Relaxed structures from a DFT study of these cases:
- a 3-atom Cu cluster on bare CoSi2(111), ending in a Si-Co-Si trilayer
- a 4-atom Cu cluster on bare CoSi2(111), ending in a Si-Co-Si trilayer
- a 5-atom Cu cluster on bare CoSi2(111), ending in a Si-Co-Si trilayer
- a 6-atom Cu cluster on bare CoSi2(111), ending in a Si-Co-Si trilayer

They can include metastable forms and reference structures, such as a clean host or a free molecule. Learned potentials proposed many of the starting structures, and made any amorphous part.

A slab (Co27Cu6Si54), relaxed in RPBE with the first 27 atoms held:
87
Lattice="11.2586 0 0 -5.6293 9.7502 0 0 0 26.1" pbc="T T F"
Si 0 0 2
Si 3.753 0 2
Si 7.506 0 2
Si -1.876 3.25 2
Si 1.876 3.25 2
Si 5.629 3.25 2
Si -3.753 6.5 2
Si 0 6.5 2
Si 3.753 6.5 2
Co 0 2.167 2.766
Co 3.753 2.167 2.766
Co 7.506 2.167 2.766
Co -1.876 5.417 2.766
Co 1.876 5.417 2.766
Co 5.629 5.417 2.766
Co -3.753 8.667 2.766
Co 0 8.667 2.766
Co 3.753 8.667 2.766
Si 1.876 1.083 3.532
Si 5.629 1.083 3.532
Si 9.382 1.083 3.532
Si 0 4.333 3.532
Si 3.753 4.333 3.532
Si 7.506 4.333 3.532
Si -1.876 7.584 3.532
Si 1.876 7.584 3.532
Si 5.629 7.584 3.532
Si 0 2.161 5.056
Si 3.747 2.168 5.062
Si 7.508 2.17 5.063
Si -1.882 5.422 5.053
Si 1.88 5.42 5.056
Si 5.631 5.41 5.058
Si -3.744 8.668 5.056
Si -0.003 8.662 5.062
Si 3.746 8.67 5.058
Co 1.872 1.078 5.945
Co 5.628 1.083 5.919
Co -0.004 4.336 5.895
Co 3.753 4.338 5.942
Co 7.51 4.34 5.95
Co -1.879 7.579 5.95
Co 1.875 7.583 5.949
Co 5.631 7.584 5.892
Co 9.385 1.081 5.952
Si 3.756 0.003 6.774
Si 7.499 0.004 6.779
Si 11.257 0 6.78
Si 1.876 3.246 6.754
Si 5.632 3.245 6.765
Si 9.378 3.246 6.773
Si 0.002 6.504 6.776
Si 3.752 6.504 6.768
Si 7.504 6.501 6.783
Si 5.626 7.591 8.15
Si 5.633 1.082 8.243
Si -0.008 4.327 8.15
Si 1.859 1.083 8.277
Si 9.39 1.086 8.278
Si 3.745 4.339 8.257
Si 7.521 4.338 8.279
Si -1.878 7.574 8.281
Si 1.878 7.584 8.28
Co 3.763 0.014 9.13
Co 7.489 0.007 9.143
Co 5.638 3.229 9.133
Co 1.834 3.265 9.137
Co -1.851 3.268 9.168
Co 0.005 6.46 9.163
Co 3.798 6.538 9.17
Co 7.459 6.526 9.182
Co 5.63 9.698 9.183
Si -0.025 2.071 9.836
Si 3.73 2.144 9.814
Si 7.525 2.158 9.79
Si -1.95 5.466 9.839
Si 1.931 5.484 9.85
Si -0.01 8.657 9.781
Si 5.668 5.34 9.851
Si -3.667 8.712 9.862
Si 3.676 8.745 9.872
Cu -0.011 4.318 10.661
Cu 5.627 7.603 10.671
Cu 4.98 3.516 11.463
Cu 2.453 3.668 11.479
Cu 3.854 5.802 11.515
Cu 3.77 4.297 13.428
